Relaxed structures: P4/mmm MnPt(001) on Pm-3m SrTiO3(100)

1 cell of MnPt(001) on 1 of SrTiO3(100), with [1-10] along [010]; the film is strained by −2.4% and −2.4% in the plane and +2.6% along its normal. The learned potential PET-MAD placed the film on the substrate, for up to three pairs of terminations. DFT then relaxed up to 6 Å on each side of the interface, with the rest of the substrate held and the rest of the film rigid, and the same atoms of each slab alone.

The interface (8 Mn, 15 O, 8 Pt, 5 Sr and 5 Ti atoms), relaxed in r2SCAN+rVV10:
41
Lattice="3.902 0 0 0 3.902 0 0 0 46.08" pbc="T T F"
O 1.948 1.948 6.732
Sr 0.004 0.002 6.941
Ti 1.952 1.952 8.633
O 3.901 1.949 8.678
O 1.95 3.9 8.678
O 1.95 1.949 10.644
Sr 0.002 0.001 10.686
O 1.951 0 12.579
O 0 1.951 12.579
Ti 1.951 1.951 12.579
Sr 0 0 14.53
O 1.951 1.951 14.53
O 1.951 0 16.481
O 0 1.951 16.481
Ti 1.951 1.951 16.481
Sr 0 0 18.432
O 1.951 1.951 18.432
O 1.952 0.001 20.385
O 0 1.952 20.403
Ti 1.951 1.952 20.361
Sr 0 0.001 22.297
O 1.952 1.953 22.33
Ti 1.951 1.953 24.222
O 1.952 0.002 24.296
O 0 1.953 24.354
Mn 1.95 0.001 26.308
Mn 3.901 1.952 26.334
Pt 3.901 0.001 28.135
Pt 1.95 1.952 28.12
Mn 1.95 0.001 30.016
Mn 3.901 1.952 30.015
Pt 3.901 0.001 31.876
Pt 1.95 1.952 31.876
Mn 1.95 0.001 33.748
Mn 3.901 1.952 33.748
Pt 3.901 0.001 35.62
Pt 1.95 1.952 35.62
Mn 1.95 0.001 37.491
Mn 3.901 1.952 37.491
Pt 3.901 0.001 39.363
Pt 1.95 1.952 39.363

The strained slab of P4/mmm MnPt(001) alone (8 Mn and 8 Pt atoms), relaxed in r2SCAN+rVV10:
16
Lattice="3.902 0 0 0 3.902 0 0 0 26.88" pbc="T T F"
Mn 0 1.95 6.897
Mn 1.951 3.901 6.897
Pt 1.951 1.95 8.743
Pt 0 3.901 8.743
Mn 0 1.95 10.641
Mn 1.951 3.901 10.641
Pt 1.951 1.95 12.504
Pt 0 3.901 12.504
Mn 0 1.95 14.376
Mn 1.951 3.901 14.376
Pt 1.951 1.95 16.247
Pt 0 3.901 16.247
Mn 0 1.95 18.119
Mn 1.951 3.901 18.119
Pt 1.951 1.95 19.991
Pt 0 3.901 19.991
